Relaxed surfaces of Ag2ZnIn2S5 (Cm)

Miller indices refer to the conventional cell with roughly a = 21.2 Å, b = 4.0 Å, c = 5.9 Å, beta = 106.0°. A slab's termination, or an adsorbate's site, needn't be the most stable one. Unless it was free, the lattice is the bulk crystal's, which may come from another functional.

A (001) slab (6 Ag, 6 In, 15 S and 3 Zn atoms), relaxed in r2SCAN with the first 17 atoms held:
30
Lattice="3.9846 0 0 1.9923 10.4843 0 0 0 32.4142" pbc="T T F"
In 3.985 5.308 11.697
S 1.992 9.667 12.074
Ag 3.985 1.633 12.82
S 1.992 5.584 13.195
Ag 1.992 8.01 13.975
S 1.992 2.008 14.361
Zn 1.992 4.154 15.137
S 3.985 8.564 15.485
In 1.992 0.46 16.256
S 3.985 4.673 16.308
In 3.985 6.932 17.316
S 3.985 0.806 17.694
Ag 3.985 3.257 18.439
S 1.992 7.208 18.815
Ag 1.992 9.635 19.595
S 1.992 3.633 19.981
Zn 1.992 5.778 20.757
Ag 1.992 10.19 7.752
S 1.992 0.165 8.905
S 3.985 6.752 9.758
Zn 1.992 2.047 10.156
S 3.985 3.02 10.622
In 3.985 8.906 10.806
S 3.985 10.216 21.105
S 3.985 6.238 21.844
In 1.992 2.12 21.938
In 3.985 8.442 22.91
S 3.985 2.649 23.357
Ag 3.985 0.435 24.168
S 1.992 8.574 24.418
